Relaxed structures from a DFT study of the Σ3 (55-7)/(-1-13)[1-10] asymmetric tilt grain boundary in fcc Au

They can include metastable forms and reference structures, such as a clean host or a free molecule. Learned potentials proposed many of the starting structures, and made any amorphous part.

One form of the boundary (Au66), relaxed in r2SCAN:
66
Lattice="2.9164 0 0 -1.4582 14.5091 -0.004 -1.4582 6.3329 27.8404" pbc="T T T"
Au -0.729 7.255 0
Au 0.729 9.733 0.487
Au -0.729 12.216 0.898
Au 0.729 14.716 1.219
Au 0.729 2.718 1.578
Au 2.187 5.209 2.022
Au 0.729 7.688 2.518
Au -0.729 10.158 3.011
Au 0.729 12.62 3.369
Au -0.729 15.146 3.645
Au 2.187 3.178 4.062
Au 0.729 5.626 4.534
Au -0.729 8.112 5.045
Au 0.729 10.566 5.605
Au -0.729 13.041 5.796
Au 0.729 15.699 6.048
Au 0.729 3.553 6.706
Au -0.729 5.978 6.975
Au -0.729 9.159 7.654
Au 0.729 13.86 8.056
Au 2.187 2.222 8.801
Au -0.729 11.664 8.963
Au 0.729 7.083 9.063
Au -0.729 4.819 9.965
Au 0.729 9.648 10.252
Au -0.729 14.619 10.323
Au 0.729 2.755 11.335
Au 0.729 12.377 11.437
Au -0.729 7.482 11.507
Au 0.729 5.292 12.609
Au -0.729 10.187 12.698
Au 0.729 15.091 12.736
Au 0.729 7.969 13.946
Au -0.729 12.865 13.896
Au 0.729 17.672 13.917
Au -0.729 5.743 15.106
Au 0.729 10.648 15.144
Au -0.729 15.542 15.233
Au 0.729 13.352 16.335
Au -0.729 8.457 16.405
Au -0.729 18.079 16.507
Au 0.729 6.216 17.52
Au -0.729 11.186 17.59
Au 0.729 16.015 17.877
Au -0.729 13.751 18.779
Au 0.729 9.17 18.879
Au -2.187 18.612 19.041
Au -0.729 6.975 19.786
Au 0.729 11.675 20.188
Au 0.729 14.857 20.868
Au -0.729 17.282 21.136
Au -0.729 5.135 21.794
Au 0.729 7.793 22.046
Au -0.729 10.268 22.237
Au 0.729 12.722 22.798
Au -0.729 15.208 23.308
Au -2.187 17.656 23.78
Au 0.729 5.688 24.197
Au -0.729 8.215 24.474
Au 0.729 10.676 24.831
Au -0.729 13.146 25.324
Au -2.187 15.625 25.82
Au -0.729 18.116 26.265
Au -0.729 6.118 26.623
Au 0.729 8.619 26.944
Au -0.729 11.101 27.355
